Relaxed structures from a DFT study of these cases:
- a Si dangling bond (backed by two O and one Ge) with P in place of the Si near the interface of SiO2 on Ge(001)
- a Si dangling bond (backed by two O and one Ge) near the interface of SiO2 on Ge(001)

They can include metastable forms and reference structures, such as a clean host or a free molecule. Learned potentials proposed many of the starting structures, and made any amorphous part.

A periodic cell (Ge96H3O71PSi29), relaxed in r2SCAN:
200
Lattice="11.3532 0 0 0 11.3532 0 -0.0758 -0.4005 28.642" pbc="T T T"
O 7.722 8.327 0.18
O 11.322 5.694 0.364
O 5.58 11.236 0.36
Ge 9.794 10.059 0.543
Ge 6.845 6.905 0.849
Ge 10.264 4.372 0.885
Ge 6.668 1.104 1.043
Ge 3.619 3.678 1.048
Ge 4.484 10.036 1.048
Ge 1.969 1.836 1.098
Ge 1.125 6.783 1.153
Ge 8.427 5.498 2.126
Ge 11.149 8.57 2.132
Ge 8.404 11.217 2.22
Ge 0.021 2.722 2.301
Ge 5.441 2.722 2.36
Ge 2.676 5.444 2.439
Ge 5.554 8.312 2.378
Ge 2.83 11.286 2.366
Ge 9.845 1.295 3.627
Ge 6.998 4.137 3.632
Ge 9.804 7.029 3.582
Ge 1.295 9.839 3.638
Ge 7.056 9.76 3.71
Ge 4.112 6.923 3.76
Ge 4.199 1.267 3.877
Ge 1.286 4.097 3.888
Ge 8.422 2.716 5.062
Ge 5.607 5.538 5.12
Ge 11.192 5.611 5.113
Ge 2.685 8.396 5.101
Ge 8.449 8.36 5.129
Ge 11.258 11.246 5.091
Ge 2.748 2.683 5.242
Ge 5.643 11.174 5.175
Ge 7.046 1.29 6.544
Ge 9.804 4.157 6.518
Ge 7.01 6.96 6.542
Ge 4.144 9.78 6.535
Ge 9.866 9.802 6.53
Ge 1.3 1.269 6.582
Ge 4.198 4.13 6.576
Ge 1.294 6.984 6.554
Ge 11.246 2.741 7.934
Ge 5.575 8.369 7.939
Ge 5.613 2.698 7.976
Ge 8.41 5.548 7.973
Ge 2.75 5.558 7.952
Ge 11.26 8.402 7.991
Ge 2.737 11.204 7.967
Ge 8.453 11.22 7.953
Ge 6.995 9.797 9.349
Ge 4.172 1.269 9.375
Ge 9.859 1.311 9.352
Ge 1.336 4.127 9.374
Ge 7.019 4.125 9.402
Ge 4.176 6.964 9.375
Ge 9.835 6.964 9.401
Ge 1.33 9.814 9.412
Ge 11.264 -0.075 10.793
Ge 2.756 2.689 10.793
Ge 8.448 2.69 10.787
Ge 5.588 5.544 10.799
Ge 11.281 5.544 10.802
Ge 2.779 8.394 10.785
Ge 8.4 8.402 10.796
Ge 5.59 11.199 10.789
Ge 7.031 1.256 12.187
Ge 4.194 4.095 12.204
Ge 9.881 4.08 12.208
Ge 1.369 6.988 12.184
Ge 6.985 6.98 12.23
Ge 4.176 9.798 12.242
Ge 9.804 9.882 12.177
Ge 1.34 1.293 12.258
Ge 11.286 8.497 13.491
Ge 5.639 2.653 13.6
Ge 2.788 5.535 13.583
Ge 8.438 5.513 13.554
Ge 2.739 -0.16 13.673
Ge 8.392 -0.116 13.698
Ge 11.282 2.693 13.708
Ge 5.56 8.383 13.698
Ge 9.916 6.991 14.8
Ge 4.181 1.274 15.038
Ge 7.071 4.072 14.996
Ge 1.33 4.219 15.062
Ge 4.125 6.954 15.101
Ge 1.33 9.761 15.104
Ge 6.964 9.792 15.144
Ge 9.838 1.273 15.155
Ge 0.369 6.186 16.201
Ge 3.041 3.012 16.292
Ge 5.48 5.312 16.331
Ge 8.692 8.462 16.257
Ge 8.793 3.072 16.42
Ge 2.224 7.859 16.35
Ge 5.537 -0.1 16.537
Ge 11.005 10.915 16.504
H 9.872 4.144 16.568
O 9.95 9.542 16.839
O 4.219 4.2 16.892
O 6.654 0.994 17.369
O 2.453 2.333 17.83
O 6.445 5.692 17.786
O 10.865 6.056 17.764
O 8.274 7.639 17.754
H 2.516 8.194 17.81
O 4.601 10.46 17.845
O 8.393 2.723 18.121
O 5.715 8.118 18.116
O 11.294 -0.006 18.209
Si 6.935 7.091 18.448
Si 7.066 1.943 18.617
O 1.295 4.522 18.722
Si 5.183 9.403 18.936
O 5.898 2.983 18.983
Si 2.236 3.278 19.12
Si 0.175 5.595 19.163
O 8.967 10.577 19.353
Si 10.571 10.74 19.532
O 3.589 3.927 19.688
O 6.421 10.013 19.749
O 0.858 6.881 19.875
O 11.103 9.259 19.896
O 7.311 1.111 19.974
O 4.074 8.897 19.978
Si 5.104 3.737 20.147
O 10.432 4.91 20.114
O 7.267 7.031 20.052
Si 7.654 10.911 20.224
O 1.606 2.417 20.334
O 5.63 5.208 20.474
O 10.868 0.382 20.771
Si 0.536 8.188 20.775
O 9.572 2.639 21.215
Si 6.907 5.888 21.154
Si 9.607 4.253 21.328
O 8.105 4.819 21.278
O 1.893 8.881 21.331
Si 3.434 8.399 21.368
O 3.406 6.773 21.476
O 5.166 2.963 21.57
O 1.703 4.554 21.83
O 7.885 10.65 21.797
Si 10.467 1.462 21.894
Si 1.641 2.908 21.882
O 11.092 7.662 22.093
Si 2.702 5.69 22.466
O 0.39 2.18 22.574
O 4.239 9.066 22.608
O 2.916 2.425 22.731
O 10.341 4.615 22.732
O 6.514 6.403 22.651
Si 4.286 3.266 22.898
O 9.697 0.69 23.091
O 3.905 4.829 23.141
Si 8.213 0.077 23.175
O 7.202 1.313 23.41
O 1.801 6.571 23.484
O 4.899 0.133 23.568
Si 0.397 7.398 23.558
Si 4.403 9.993 23.927
O 8.355 5.351 24.143
Si 5.82 1.277 24.239
O 5.111 2.72 24.153
Si 9.943 5.158 24.196
Si 7.094 6.33 24.173
O 0.663 8.844 24.215
O 8.017 10.384 24.391
O 10.715 6.551 24.457
O 7.589 7.811 24.561
O 2.961 10.154 24.619
O 5.549 9.388 24.918
Si 7.151 9.246 25.134
Si 1.664 9.485 25.292
O 10.243 4.141 25.421
O 6.155 5.738 25.376
O 6.102 1.02 25.819
O 8.297 2.463 26.068
O 2.203 8.294 26.249
O 0.838 10.577 26.163
Si 9.216 3.695 26.594
O 7.571 9.3 26.728
Si 6.88 2.075 26.772
Si 6.558 5.002 26.785
O 6.021 3.469 26.863
O 8.187 4.93 26.956
P 8.566 8.303 27.549
Si 2.431 8.34 27.842
Si 0.795 10.844 27.762
O 9.952 3.222 27.944
O 1.632 0.838 28.07
O 5.963 5.826 28.054
O 7.204 1.48 28.222
O 3.935 8.797 28.198
H 3.891 3.65 28.257
O 10.692 -0.372 28.446
O 2.07 6.902 28.444
O 1.444 9.501 28.458

A periodic cell (Ge96H3O71PSi29), relaxed in r2SCAN:
200
Lattice="11.3532 0 0 0 11.3532 0 -0.0758 -0.4005 28.642" pbc="T T T"
O 11.349 5.689 0.344
O 5.374 0.118 0.417
Ge 9.741 10.075 0.619
Ge 6.914 6.829 0.759
Ge 10.288 4.374 0.883
Ge 3.605 3.675 1.035
Ge 4.467 10.091 1.046
Ge 6.669 1.145 1.069
Ge 1.954 1.824 1.105
Ge 1.133 6.783 1.154
Ge 8.448 5.487 2.136
Ge 11.146 8.558 2.143
Ge 0.038 2.749 2.325
Ge 5.665 8.372 2.264
Ge 8.43 11.299 2.299
Ge 5.452 2.776 2.358
Ge 2.7 5.461 2.433
Ge 2.808 11.284 2.387
Ge 9.8 7.034 3.595
Ge 9.853 1.37 3.685
Ge 6.998 4.169 3.654
Ge 4.178 6.982 3.679
Ge 7.077 9.799 3.723
Ge 1.272 9.856 3.654
Ge 4.205 1.29 3.858
Ge 1.31 4.13 3.897
Ge 8.421 2.767 5.101
Ge 5.612 5.59 5.11
Ge 11.204 5.631 5.123
Ge 2.716 8.414 5.066
Ge 8.453 8.379 5.139
Ge 11.254 11.272 5.112
Ge 2.764 2.703 5.242
Ge 5.637 11.197 5.174
Ge 7.048 1.307 6.549
Ge 9.813 4.192 6.543
Ge 1.323 7.007 6.539
Ge 4.146 9.799 6.532
Ge 9.869 9.819 6.542
Ge 1.313 1.291 6.587
Ge 4.211 4.16 6.566
Ge 7.014 6.985 6.555
Ge 11.254 2.758 7.942
Ge 5.577 8.392 7.944
Ge 5.618 2.722 7.974
Ge 2.758 5.574 7.95
Ge 8.416 5.577 7.99
Ge 11.28 8.419 7.985
Ge 2.743 11.22 7.972
Ge 8.452 11.235 7.96
Ge 4.178 1.289 9.375
Ge 9.864 1.324 9.355
Ge 1.344 4.144 9.377
Ge 7.026 4.141 9.408
Ge 4.181 6.979 9.378
Ge 9.85 6.987 9.405
Ge 1.338 9.829 9.418
Ge 6.998 9.813 9.356
Ge 5.593 -0.138 10.792
Ge 11.266 -0.064 10.796
Ge 2.76 2.703 10.797
Ge 8.453 2.701 10.791
Ge 5.591 5.556 10.803
Ge 11.288 5.556 10.806
Ge 2.782 8.405 10.791
Ge 8.407 8.418 10.8
Ge 7.035 1.265 12.191
Ge 4.198 4.106 12.208
Ge 9.887 4.088 12.21
Ge 1.373 6.997 12.191
Ge 6.992 6.989 12.232
Ge 4.183 9.807 12.244
Ge 9.808 9.893 12.184
Ge 1.343 1.304 12.258
Ge 11.283 8.5 13.498
Ge 5.641 2.66 13.602
Ge 2.793 5.543 13.591
Ge 8.44 5.517 13.555
Ge 2.74 -0.154 13.67
Ge 8.395 -0.109 13.703
Ge 11.285 2.698 13.713
Ge 5.564 8.389 13.702
Ge 9.914 6.991 14.807
Ge 4.18 1.277 15.035
Ge 7.076 4.075 14.996
Ge 1.335 4.223 15.067
Ge 4.132 6.958 15.112
Ge 1.337 9.762 15.1
Ge 6.971 9.795 15.149
Ge 9.841 1.275 15.16
Ge 0.369 6.186 16.207
Ge 3.047 3.013 16.296
Ge 5.49 5.312 16.34
Ge 8.69 8.457 16.272
Ge 8.792 3.071 16.424
Ge 2.224 7.861 16.356
Ge 5.527 -0.106 16.531
Ge 11.013 10.908 16.497
H 9.871 4.141 16.581
O 9.968 9.526 16.829
O 4.226 4.201 16.894
O 6.626 0.999 17.37
O 2.461 2.328 17.832
O 6.464 5.678 17.796
O 10.856 6.041 17.764
O 8.272 7.651 17.781
H 2.509 8.202 17.816
O 4.585 10.432 17.823
O 8.38 2.718 18.121
O 5.702 8.087 18.118
O -0.042 -0.028 18.203
Si 6.935 7.08 18.466
Si 7.05 1.944 18.617
O 1.266 4.489 18.734
Si 5.166 9.381 18.92
O 5.891 2.987 18.995
Si 2.234 3.265 19.126
Si 0.155 5.574 19.166
O 8.96 10.577 19.305
Si 10.563 10.722 19.514
O 3.579 3.942 19.68
O 6.41 10.002 19.716
O 0.84 6.861 19.877
O 11.076 9.239 19.897
O 7.3 1.099 19.965
O 4.059 8.875 19.966
O 10.407 4.901 20.12
O 7.256 7.021 20.074
Si 5.088 3.737 20.155
Si 7.649 10.895 20.186
O 1.63 2.386 20.342
O 5.617 5.202 20.5
O 10.853 0.368 20.751
Si 0.514 8.168 20.775
O 9.558 2.622 21.216
Si 6.896 5.879 21.18
Si 9.591 4.236 21.337
O 8.09 4.804 21.297
O 1.876 8.86 21.32
Si 3.415 8.372 21.352
O 3.385 6.747 21.475
O 5.134 2.945 21.569
O 1.695 4.524 21.834
O 7.898 10.612 21.75
Si 10.455 1.44 21.883
Si 1.637 2.879 21.889
O 11.075 7.643 22.096
Si 2.688 5.665 22.471
O 0.378 2.153 22.565
O 4.223 9.038 22.587
O 10.329 4.59 22.741
O 6.509 6.384 22.685
O 2.901 2.401 22.76
Si 4.274 3.24 22.911
Si 8.211 0.03 23.135
O 9.691 0.654 23.074
O 3.892 4.805 23.154
O 7.195 1.262 23.37
O 4.885 0.099 23.549
O 1.781 6.544 23.486
Si 0.378 7.373 23.562
Si 4.385 9.96 23.907
O 5.119 2.68 24.148
Si 5.823 1.231 24.215
Si 9.929 5.126 24.208
O 8.338 5.298 24.164
Si 7.074 6.273 24.214
O 0.646 8.818 24.22
O 8.011 10.309 24.324
O 10.691 6.528 24.459
O 7.574 7.741 24.644
O 2.948 10.122 24.605
O 5.536 9.341 24.884
Si 7.138 9.209 25.105
Si 1.648 9.471 25.29
O 10.242 4.115 25.435
O 6.127 5.662 25.404
O 6.137 0.938 25.783
O 8.331 2.391 26.063
O 0.832 10.577 26.15
O 2.182 8.29 26.262
Si 9.217 3.644 26.601
O 7.582 9.382 26.672
Si 6.911 1.984 26.753
O 6.021 3.353 26.841
Si 6.529 4.898 26.801
O 8.158 4.847 26.962
Si 0.735 10.831 27.75
Si 2.422 8.372 27.852
O 9.959 3.198 27.958
O 1.537 0.839 28.089
O 5.894 5.625 28.117
O 7.254 1.375 28.195
H 3.86 3.636 28.239
O 3.92 8.879 28.176
P 7.593 9.004 28.21
O 7.87 7.428 28.278
O 10.596 10.924 28.366
O 2.111 6.933 28.482
O 1.403 9.507 28.463

A periodic cell (Ge96H3O71PSi29, charge +2), relaxed in r2SCAN:
200
Lattice="11.3532 0 0 0 11.3532 0 -0.0758 -0.4005 28.642" pbc="T T T"
O 7.808 8.272 0.158
O 11.338 5.681 0.36
O 5.591 11.23 0.351
Ge 9.803 10.073 0.491
Ge 6.858 6.899 0.814
Ge 10.267 4.366 0.859
Ge 6.681 1.101 1.015
Ge 3.64 3.686 1.016
Ge 4.486 10.032 1.013
Ge 1.983 1.841 1.065
Ge 1.132 6.785 1.128
Ge 8.43 5.497 2.124
Ge 11.142 8.574 2.112
Ge 8.42 11.207 2.205
Ge 0.029 2.713 2.287
Ge 5.45 2.724 2.346
Ge 2.695 5.444 2.42
Ge 5.572 8.312 2.356
Ge 2.828 11.284 2.35
Ge 9.852 1.292 3.604
Ge 7.008 4.132 3.614
Ge 9.806 7.033 3.555
Ge 1.297 9.832 3.61
Ge 4.127 6.926 3.732
Ge 7.061 9.763 3.682
Ge 4.201 1.266 3.848
Ge 1.291 4.103 3.855
Ge 8.432 2.713 5.059
Ge 5.612 5.531 5.115
Ge 11.195 5.615 5.106
Ge 2.696 8.397 5.091
Ge 8.453 8.36 5.127
Ge 11.268 11.244 5.085
Ge 2.754 2.688 5.235
Ge 5.647 11.173 5.17
Ge 7.051 1.289 6.528
Ge 9.814 4.156 6.503
Ge 1.302 6.984 6.533
Ge 7.016 6.956 6.525
Ge 4.151 9.778 6.52
Ge 9.872 9.803 6.512
Ge 1.31 1.269 6.564
Ge 4.202 4.129 6.562
Ge 11.252 2.739 7.939
Ge 5.583 8.367 7.945
Ge 5.62 2.696 7.981
Ge 8.421 5.546 7.978
Ge 2.754 5.559 7.956
Ge 11.267 8.401 7.992
Ge 2.747 11.203 7.971
Ge 8.457 11.219 7.958
Ge 9.864 1.308 9.346
Ge 7.003 9.795 9.343
Ge 4.178 1.269 9.37
Ge 1.343 4.124 9.366
Ge 7.024 4.127 9.394
Ge 4.182 6.962 9.369
Ge 9.841 6.968 9.393
Ge 1.334 9.816 9.403
Ge 11.267 -0.078 10.807
Ge 2.761 2.688 10.81
Ge 8.456 2.693 10.801
Ge 5.594 5.542 10.812
Ge 11.29 5.546 10.81
Ge 2.783 8.394 10.795
Ge 8.406 8.402 10.813
Ge 5.596 11.198 10.807
Ge 7.041 1.256 12.188
Ge 4.202 4.093 12.209
Ge 9.892 4.085 12.208
Ge 1.375 6.987 12.184
Ge 6.987 6.98 12.235
Ge 4.177 9.796 12.243
Ge 9.806 9.884 12.184
Ge 1.343 1.292 12.262
Ge 11.29 8.496 13.517
Ge 5.645 2.648 13.626
Ge 2.796 5.536 13.605
Ge 8.441 5.51 13.573
Ge 2.744 -0.159 13.694
Ge 8.4 -0.112 13.726
Ge 11.285 2.695 13.728
Ge 5.563 8.383 13.718
Ge 9.923 6.984 14.809
Ge 4.187 1.268 15.05
Ge 7.084 4.061 15.007
Ge 1.332 4.223 15.069
Ge 4.128 6.958 15.116
Ge 1.338 9.76 15.12
Ge 6.966 9.796 15.149
Ge 9.839 1.286 15.171
Ge 0.372 6.187 16.231
Ge 3.044 3.009 16.319
Ge 5.495 5.31 16.349
Ge 8.696 8.46 16.278
Ge 2.234 7.864 16.383
Ge 8.799 3.079 16.465
Ge 11.012 10.927 16.53
Ge 5.54 -0.104 16.565
H 9.876 4.151 16.61
O 9.95 9.556 16.817
O 4.23 4.198 16.885
O 6.654 1.004 17.367
O 2.445 2.327 17.838
O 6.484 5.685 17.777
O 10.849 6.044 17.768
O 8.288 7.649 17.772
H 2.536 8.204 17.838
O 4.604 10.437 17.845
O 8.383 2.719 18.148
O 5.721 8.097 18.113
O 11.294 0.006 18.222
Si 6.948 7.085 18.464
Si 7.049 1.94 18.639
O 1.263 4.497 18.717
Si 5.187 9.379 18.944
O 5.878 2.98 18.985
Si 2.221 3.272 19.137
Si 0.157 5.578 19.177
O 8.969 10.59 19.353
Si 10.572 10.739 19.55
O 3.575 3.944 19.665
O 6.433 9.992 19.739
O 0.847 6.869 19.866
O 11.104 9.25 19.87
O 7.285 1.096 19.984
O 4.072 8.874 19.972
Si 5.083 3.746 20.146
O 10.404 4.897 20.113
O 7.282 7.02 20.06
Si 7.654 10.899 20.233
O 1.613 2.405 20.352
O 5.621 5.218 20.448
O 10.879 0.368 20.79
Si 0.527 8.181 20.765
O 9.567 2.619 21.221
Si 6.899 5.873 21.154
Si 9.588 4.233 21.333
O 8.082 4.789 21.279
O 1.885 8.875 21.316
Si 3.424 8.388 21.366
O 3.394 6.765 21.48
O 5.139 2.98 21.57
O 1.697 4.547 21.832
O 7.886 10.634 21.801
Si 10.466 1.45 21.912
Si 1.636 2.901 21.902
O 11.075 7.663 22.078
Si 2.687 5.688 22.476
O 0.383 2.177 22.59
O 6.496 6.386 22.647
O 4.229 9.067 22.598
O 10.325 4.61 22.729
O 2.909 2.425 22.758
Si 4.275 3.273 22.912
O 9.697 0.672 23.104
Si 8.211 0.064 23.181
O 3.89 4.834 23.161
O 7.202 1.303 23.406
O 1.777 6.574 23.482
Si 0.375 7.402 23.546
O 4.892 0.135 23.557
Si 4.387 9.998 23.913
O 8.337 5.337 24.149
Si 5.817 1.275 24.228
O 5.122 2.725 24.152
Si 9.928 5.162 24.189
Si 7.076 6.316 24.166
O 0.639 8.851 24.2
O 10.686 6.564 24.445
O 8.005 10.373 24.399
O 7.565 7.799 24.555
O 2.944 10.166 24.601
O 5.525 9.388 24.913
Si 7.124 9.235 25.117
Si 1.648 9.493 25.265
O 10.24 4.157 25.424
O 6.137 5.727 25.374
O 6.097 1.014 25.812
O 8.289 2.471 26.054
O 0.824 10.581 26.15
O 2.19 8.303 26.228
Si 9.206 3.703 26.579
O 7.538 9.266 26.725
Si 6.876 2.072 26.754
Si 6.544 4.993 26.776
O 6.012 3.46 26.876
O 8.174 4.931 26.966
P 8.582 8.297 27.493
Si 0.806 10.854 27.741
Si 2.43 8.348 27.812
O 9.94 3.218 27.934
O 1.652 0.847 28.048
O 5.947 5.821 28.05
O 7.219 1.473 28.207
H 3.914 3.661 28.228
O 3.94 8.792 28.175
O 2.071 6.912 28.428
O 1.457 9.514 28.447
O 10.715 -0.345 28.458

A periodic cell (Ge96H3O71PSi29, charge +1, net moment 1 μB), relaxed in r2SCAN:
200
Lattice="11.3532 0 0 0 11.3532 0 -0.0758 -0.4005 28.642" pbc="T T T"
O 7.756 8.31 0.175
O 11.329 5.691 0.366
O 5.584 11.237 0.358
Ge 9.798 10.068 0.522
Ge 6.85 6.906 0.836
Ge 10.265 4.372 0.875
Ge 6.674 1.105 1.032
Ge 3.628 3.685 1.036
Ge 4.484 10.037 1.034
Ge 1.975 1.841 1.086
Ge 1.128 6.786 1.145
Ge 8.428 5.501 2.128
Ge 11.145 8.575 2.127
Ge 8.411 11.215 2.216
Ge 0.024 2.72 2.297
Ge 5.445 2.726 2.357
Ge 2.684 5.446 2.434
Ge 5.561 8.315 2.371
Ge 2.829 11.288 2.362
Ge 9.847 1.296 3.619
Ge 7.002 4.138 3.625
Ge 9.804 7.034 3.572
Ge 1.295 9.839 3.628
Ge 7.057 9.764 3.7
Ge 4.117 6.927 3.75
Ge 4.199 1.269 3.866
Ge 1.287 4.102 3.875
Ge 8.426 2.717 5.064
Ge 5.609 5.537 5.121
Ge 11.192 5.616 5.113
Ge 2.689 8.399 5.1
Ge 8.45 8.363 5.131
Ge 11.262 11.248 5.091
Ge 2.75 2.688 5.242
Ge 5.644 11.176 5.176
Ge 7.047 1.293 6.539
Ge 9.808 4.159 6.514
Ge 1.296 6.987 6.547
Ge 7.012 6.961 6.537
Ge 4.146 9.782 6.531
Ge 9.868 9.805 6.524
Ge 1.304 1.272 6.576
Ge 4.199 4.132 6.572
Ge 11.248 2.743 7.941
Ge 5.578 8.371 7.946
Ge 5.615 2.7 7.982
Ge 8.414 5.55 7.979
Ge 2.751 5.562 7.958
Ge 11.262 8.404 7.996
Ge 2.741 11.206 7.973
Ge 8.454 11.222 7.959
Ge 6.998 9.799 9.349
Ge 4.174 1.272 9.376
Ge 9.86 1.312 9.352
Ge 1.338 4.129 9.373
Ge 7.021 4.129 9.402
Ge 4.178 6.966 9.376
Ge 9.837 6.969 9.4
Ge 1.331 9.818 9.411
Ge 5.591 -0.152 10.802
Ge 11.264 -0.073 10.803
Ge 2.757 2.692 10.805
Ge 8.451 2.695 10.798
Ge 5.59 5.546 10.81
Ge 11.284 5.548 10.81
Ge 2.78 8.397 10.794
Ge 8.402 8.405 10.808
Ge 7.034 1.259 12.191
Ge 4.196 4.097 12.21
Ge 9.885 4.085 12.211
Ge 1.371 6.991 12.188
Ge 6.985 6.983 12.236
Ge 4.175 9.8 12.246
Ge 9.804 9.886 12.184
Ge 1.341 1.296 12.263
Ge 11.287 8.5 13.507
Ge 5.641 2.653 13.616
Ge 2.791 5.538 13.597
Ge 8.438 5.515 13.567
Ge 2.74 -0.156 13.687
Ge 8.395 -0.111 13.715
Ge 11.282 2.697 13.721
Ge 5.561 8.386 13.711
Ge 9.918 6.991 14.808
Ge 4.182 1.275 15.047
Ge 7.076 4.07 15.004
Ge 1.33 4.225 15.069
Ge 4.126 6.959 15.112
Ge 1.333 9.764 15.115
Ge 6.964 9.798 15.15
Ge 9.837 1.283 15.166
Ge 0.369 6.19 16.219
Ge 3.041 3.013 16.308
Ge 5.486 5.314 16.343
Ge 8.692 8.465 16.27
Ge 8.795 3.079 16.444
Ge 2.228 7.865 16.369
Ge 11.007 10.924 16.519
Ge 5.537 -0.098 16.554
H 9.873 4.151 16.59
O 9.949 9.551 16.831
O 4.223 4.203 16.892
O 6.651 1.005 17.37
O 2.447 2.334 17.837
O 6.462 5.692 17.785
O 10.857 6.055 17.769
O 8.279 7.648 17.766
H 2.525 8.202 17.826
O 4.601 10.452 17.848
O 8.388 2.725 18.136
O 5.714 8.111 18.118
O 11.291 0.006 18.217
Si 6.939 7.092 18.459
Si 7.057 1.946 18.63
O 1.278 4.514 18.723
Si 5.183 9.395 18.943
O 5.889 2.986 18.988
Si 2.228 3.279 19.132
Si 0.165 5.591 19.173
O 8.968 10.585 19.356
Si 10.571 10.744 19.543
O 3.582 3.938 19.68
O 6.426 10.006 19.745
O 0.852 6.879 19.874
O 11.107 9.26 19.883
O 7.299 1.107 19.98
O 4.072 8.891 19.98
O 10.417 4.909 20.116
O 7.272 7.03 20.059
Si 5.093 3.745 20.151
Si 7.653 10.908 20.23
O 1.607 2.415 20.346
O 5.624 5.217 20.466
O 10.872 0.38 20.783
Si 0.531 8.189 20.773
O 9.568 2.634 21.22
Si 6.901 5.886 21.158
Si 9.596 4.248 21.333
O 8.093 4.809 21.281
O 1.889 8.882 21.329
Si 3.429 8.397 21.371
O 3.4 6.773 21.482
O 5.152 2.976 21.574
O 1.699 4.554 21.833
O 7.882 10.646 21.801
Si 10.465 1.461 21.905
Si 1.637 2.908 21.895
O 11.081 7.668 22.088
Si 2.693 5.693 22.474
O 0.385 2.183 22.584
O 4.234 9.069 22.607
O 2.911 2.428 22.747
O 10.332 4.617 22.733
O 6.505 6.4 22.653
Si 4.279 3.273 22.909
O 9.695 0.686 23.099
Si 8.21 0.074 23.18
O 3.896 4.835 23.155
O 7.2 1.312 23.411
O 1.786 6.576 23.485
O 4.894 0.137 23.568
Si 0.384 7.404 23.554
Si 4.395 9.998 23.925
O 8.345 5.346 24.149
Si 5.817 1.279 24.238
O 5.114 2.726 24.157
Si 9.935 5.164 24.195
Si 7.085 6.327 24.174
O 0.65 8.851 24.211
O 8.011 10.382 24.397
O 10.698 6.562 24.453
O 7.579 7.808 24.564
O 2.953 10.161 24.617
O 5.538 9.39 24.919
Si 7.139 9.244 25.129
Si 1.655 9.491 25.283
O 10.242 4.153 25.425
O 6.146 5.736 25.379
O 6.099 1.02 25.819
O 8.293 2.47 26.064
O 2.193 8.299 26.244
O 0.83 10.581 26.161
Si 9.211 3.703 26.59
O 7.557 9.289 26.73
Si 6.878 2.077 26.767
Si 6.551 5.001 26.784
O 6.016 3.468 26.874
O 8.181 4.933 26.965
P 8.571 8.303 27.527
Si 2.43 8.347 27.832
Si 0.8 10.851 27.756
O 9.946 3.224 27.942
O 1.641 0.845 28.064
O 5.956 5.827 28.056
O 7.211 1.48 28.218
H 3.901 3.659 28.247
O 3.937 8.799 28.189
O 2.072 6.91 28.443
O 10.703 -0.356 28.457
O 1.449 9.509 28.457
